Relaxed point defects in MoTi2Si2 (P4/mbm)

Each is one defect in a periodic cell, named by the atoms that it adds and removes. Nearby atoms may have rearranged, and its site needn't be the most stable one. Unless it was free, the lattice is the bulk crystal's, which may come from another functional.

One Ti vacancy (Mo12Si24Ti23), relaxed in r2SCAN:
59
Lattice="-6.514 6.514 3.4741 -6.514 -6.514 3.4741 13.028 0 3.4741" pbc="T T T"
Ti 2.181 1.111 1.744
Ti -1.159 2.098 1.747
Ti -2.176 -1.135 1.756
Si 0.861 2.471 3.388
Si -0.786 4.118 3.383
Mo -3.229 -3.267 3.464
Si -0.824 -2.415 3.47
Si 5.681 -2.426 3.471
Si 2.433 -0.844 3.476
Si 8.927 -0.842 3.471
Mo 0.003 0.008 3.477
Mo 6.519 -0.006 3.476
Si -2.462 0.792 3.482
Si 4.11 0.816 3.48
Si -5.682 2.44 3.471
Mo 3.288 3.238 3.487
Mo -3.25 3.255 3.475
Si -4.092 5.682 3.472
Si -5.652 -4.042 3.569
Si -4.204 -0.944 3.681
Ti 2.125 -5.423 5.189
Ti -1.118 -4.381 5.21
Ti 5.399 -4.365 5.23
Ti 1.133 -2.135 5.215
Ti 7.643 -2.131 5.231
Ti -8.66 -1.074 5.208
Ti -2.102 -1.139 5.215
Ti 4.393 -1.142 5.232
Ti 2.113 1.126 5.191
Ti 8.633 1.083 5.236
Ti -4.399 1.152 5.209
Ti -7.639 2.141 5.211
Ti -1.127 2.133 5.184
Ti 5.391 2.141 5.212
Ti -5.39 4.395 5.208
Ti 1.13 4.386 5.188
Ti -2.127 5.361 5.192
Si -4.191 -0.939 6.748
Mo 6.51 -6.504 6.944
Si 4.082 -5.686 6.943
Mo 3.264 -3.255 6.947
Si 2.416 -0.825 6.948
Mo -0.005 0.002 6.947
Mo 6.496 0.032 6.938
Si -8.934 0.838 6.948
Si -2.446 0.81 6.947
Si 4.074 0.853 6.943
Si 0.831 2.425 6.942
Mo -3.25 3.25 6.949
Mo 3.251 3.263 6.943
Si 5.67 4.114 6.945
Si 0.856 -4.102 6.951
Si -0.818 -2.429 6.954
Si 5.729 -2.396 7.042
Mo -6.523 0.028 6.958
Si -5.675 2.434 6.95
Ti 1.134 -2.135 8.686
Ti -2.161 -1.127 8.662
Ti 2.1 1.132 8.701

One Mo vacancy (Mo11Si24Ti24), relaxed in r2SCAN:
59
Lattice="-6.514 6.514 3.4741 -6.514 -6.514 3.4741 13.028 0 3.4741" pbc="T T T"
Ti 2.152 1.136 1.745
Ti -1.148 2.162 1.749
Ti -2.158 -1.148 1.751
Si -5.704 -4.123 3.475
Mo 3.257 -3.257 3.474
Mo -3.258 -3.243 3.463
Si -0.823 -2.41 3.474
Si 5.677 -2.419 3.475
Si -4.094 -0.827 3.468
Si 2.411 -0.828 3.474
Si 8.939 -0.83 3.478
Mo -6.514 0 3.474
Mo 6.511 -0.001 3.477
Si -2.407 0.828 3.473
Si 4.095 0.834 3.475
Si -5.683 2.428 3.474
Si 0.831 2.408 3.473
Mo -3.24 3.261 3.465
Mo 3.257 3.257 3.474
Si -0.822 4.097 3.472
Si -4.12 5.703 3.47
Mo 0.003 0 3.582
Ti 2.133 -5.395 5.226
Ti -1.127 -4.383 5.204
Ti 5.37 -4.361 5.202
Ti 1.138 -2.157 5.212
Ti -5.385 -2.138 5.194
Ti 7.634 -2.132 5.219
Ti -8.64 -1.123 5.219
Ti -2.15 -1.131 5.207
Ti 4.385 -1.122 5.218
Ti -4.385 1.122 5.204
Ti 2.15 1.131 5.215
Ti 8.64 1.123 5.203
Ti -7.634 2.132 5.204
Ti 5.385 2.138 5.228
Ti -1.138 2.157 5.21
Ti -5.37 4.361 5.22
Ti 1.127 4.383 5.219
Ti -2.133 5.395 5.196
Mo -0.003 0 6.841
Si -0.831 -2.408 6.949
Si 5.683 -2.428 6.949
Si -4.095 -0.834 6.947
Si 2.407 -0.828 6.949
Mo -6.511 0.001 6.945
Si -8.939 0.83 6.944
Si -2.411 0.828 6.948
Si -5.677 2.419 6.948
Si 0.823 2.41 6.948
Si 5.704 4.123 6.948
Si 4.12 -5.703 6.952
Si 0.822 -4.097 6.951
Mo 3.24 -3.261 6.957
Si 4.094 0.827 6.955
Mo 3.258 3.243 6.96
Ti 1.148 -2.162 8.674
Ti -2.152 -1.136 8.678
Ti 2.158 1.148 8.672

One Si vacancy (Mo12Si23Ti24), relaxed in r2SCAN:
59
Lattice="-6.514 6.514 3.4741 -6.514 -6.514 3.4741 13.028 0 3.4741" pbc="T T T"
Mo -0.011 -0.001 0.014
Ti -2.132 -1.125 1.744
Ti 2.133 1.117 1.735
Ti -1.13 2.126 1.764
Si -5.675 -4.087 3.483
Mo -3.257 -3.266 3.476
Si -0.852 -2.418 3.472
Si 5.684 -2.42 3.477
Si 2.424 -0.842 3.472
Si 8.934 -0.835 3.511
Mo 0.005 0.007 3.474
Mo 6.516 0.001 3.476
Si -2.491 0.765 3.474
Si 4.096 0.836 3.474
Si -5.677 2.403 3.476
Si 0.844 2.435 3.463
Mo -3.25 3.258 3.473
Si -0.823 4.098 3.461
Si -4.097 5.675 3.473
Ti 2.134 -5.401 5.211
Ti -1.127 -4.375 5.206
Ti 5.394 -4.372 5.217
Ti -5.377 -2.118 5.17
Ti 1.123 -2.142 5.206
Ti -8.652 -1.121 5.21
Ti -2.129 -1.12 5.201
Ti 4.388 -1.118 5.221
Ti -4.381 1.123 5.203
Ti 2.129 1.121 5.207
Ti 8.644 1.123 5.221
Ti -7.635 2.134 5.211
Ti -1.132 2.133 5.178
Ti 5.388 2.139 5.216
Ti -5.393 4.373 5.21
Ti 1.132 4.384 5.212
Ti -2.127 5.392 5.203
Ti 7.645 -2.13 5.253
Si 0.838 -4.095 6.95
Mo -3.252 -3.255 6.944
Si -0.838 -2.417 6.946
Si -4.089 -0.834 6.913
Si 2.414 -0.836 6.95
Mo -6.511 0.002 6.944
Mo -0.009 0 6.938
Si -8.936 0.839 6.948
Si -2.416 0.839 6.946
Si 4.092 0.837 6.95
Si -5.675 2.421 6.946
Mo -3.254 3.246 6.934
Si 4.093 -5.676 6.952
Mo 3.251 -3.265 6.96
Si 5.683 -2.419 6.958
Mo 6.503 -0.002 6.95
Si 0.834 2.427 6.951
Mo 3.255 3.259 6.952
Si 5.677 4.094 6.951
Ti 1.119 -2.139 8.69
Ti -2.141 -1.117 8.688
Ti 2.135 1.128 8.691
